Relaxed surfaces of BeZnSi2As4 (I-4)

Miller indices refer to the conventional cell with roughly a = 5.5 Å, c = 10.8 Å. A slab's termination, or an adsorbate's site, needn't be the most stable one. Unless it was free, the lattice is the bulk crystal's, which may come from another functional.

A (100) slab with CO added as an adsorbate (12 As, 3 Be, 1 C, 1 O, 6 Si and 3 Zn atoms), relaxed in r2SCAN with the first 14 atoms held:
26
Lattice="5.464 0 0 0 10.8107 0 0 0 22.1579" pbc="T T F"
As 1.939 1.643 5.776
As 3.713 3.483 5.812
Si 0.043 2.577 7.139
Si 3.016 10.738 7.214
Zn 4.732 8.978 7.304
Be 3.037 4.892 7.404
As 4.05 6.737 8.314
As 1.264 4.195 8.393
As 1.378 9.504 8.486
As 4.255 1.282 8.661
Zn 2.732 2.783 9.829
Si 0 5.564 9.829
Si 2.732 8.015 9.829
Be 0 10.717 9.829
As 1.208 1.293 10.998
As 4.166 4.185 11.247
As 4.083 9.506 11.171
As 1.401 6.759 11.338
Zn 0.74 8.997 12.337
Si 2.458 10.752 12.442
Si 5.442 2.608 12.512
Be 2.603 5.134 12.505
C 3.509 6.055 13.649
As 3.557 1.642 13.879
As 1.764 3.455 13.909
O 4.162 6.564 14.423

A (100) slab with CO added as an adsorbate (12 As, 3 Be, 1 C, 1 O, 6 Si and 3 Zn atoms), relaxed in r2SCAN with the first 14 atoms held:
26
Lattice="5.464 0 0 0 10.8107 0 0 0 22.1579" pbc="T T F"
As 1.939 1.643 5.776
As 3.713 3.483 5.812
Si 0.043 2.577 7.139
Si 3.016 10.738 7.214
Zn 4.732 8.978 7.304
Be 3.037 4.892 7.404
As 4.05 6.737 8.314
As 1.264 4.195 8.393
As 1.378 9.504 8.486
As 4.255 1.282 8.661
Zn 2.732 2.783 9.829
Si 0 5.564 9.829
Si 2.732 8.015 9.829
Be 0 10.717 9.829
As 1.223 1.262 11.078
As 4.232 4.2 11.245
As 4.064 9.503 11.166
As 1.427 6.702 11.311
Be 2.504 4.952 12.258
Si 2.728 0.208 12.521
Zn 0.433 8.638 12.459
Si 0.088 2.713 12.56
C 1.624 9.792 13.627
As 3.73 1.879 13.941
As 1.869 3.625 13.895
O 1.64 9.816 14.824

A (100) slab with CO added as an adsorbate (12 As, 3 Be, 1 C, 1 O, 6 Si and 3 Zn atoms), relaxed in r2SCAN with the first 14 atoms held:
26
Lattice="5.464 0 0 0 10.8107 0 0 0 22.1579" pbc="T T F"
As 1.939 1.643 5.776
As 3.713 3.483 5.812
Si 0.043 2.577 7.139
Si 3.016 10.738 7.214
Zn 4.732 8.978 7.304
Be 3.037 4.892 7.404
As 4.05 6.737 8.314
As 1.264 4.195 8.393
As 1.378 9.504 8.486
As 4.255 1.282 8.661
Zn 2.732 2.783 9.829
Si 0 5.564 9.829
Si 2.732 8.015 9.829
Be 0 10.717 9.829
As 1.208 1.267 10.986
As 4.109 9.496 11.158
As 4.204 4.19 11.269
As 1.424 6.738 11.347
Be 2.417 4.867 12.245
Si 2.419 10.677 12.414
Si 5.412 2.549 12.511
Zn 0.695 8.879 12.538
As 1.746 3.448 13.839
As 3.513 1.597 13.856
C 5.188 8.261 14.243
O 4.526 8.079 15.139

A (100) slab (12 As, 3 Be, 6 Si and 3 Zn atoms), relaxed in r2SCAN with the first 14 atoms held:
24
Lattice="5.464 0 0 0 10.8107 0 0 0 22.1579" pbc="T T F"
As 1.939 1.643 5.776
As 3.713 3.483 5.812
Si 0.043 2.577 7.139
Si 3.016 10.738 7.214
Zn 4.732 8.978 7.304
Be 3.037 4.892 7.404
As 4.05 6.737 8.314
As 1.264 4.195 8.393
As 1.378 9.504 8.486
As 4.255 1.282 8.661
Zn 2.732 2.783 9.829
Si 0 5.564 9.829
Si 2.732 8.015 9.829
Be 0 10.717 9.829
As 1.207 1.284 10.999
As 4.087 9.505 11.172
As 4.201 4.191 11.263
As 1.419 6.735 11.344
Be 2.43 4.884 12.264
Zn 0.734 8.979 12.348
Si 2.45 10.74 12.445
Si 5.424 2.577 12.522
As 3.531 1.639 13.884
As 1.753 3.475 13.857
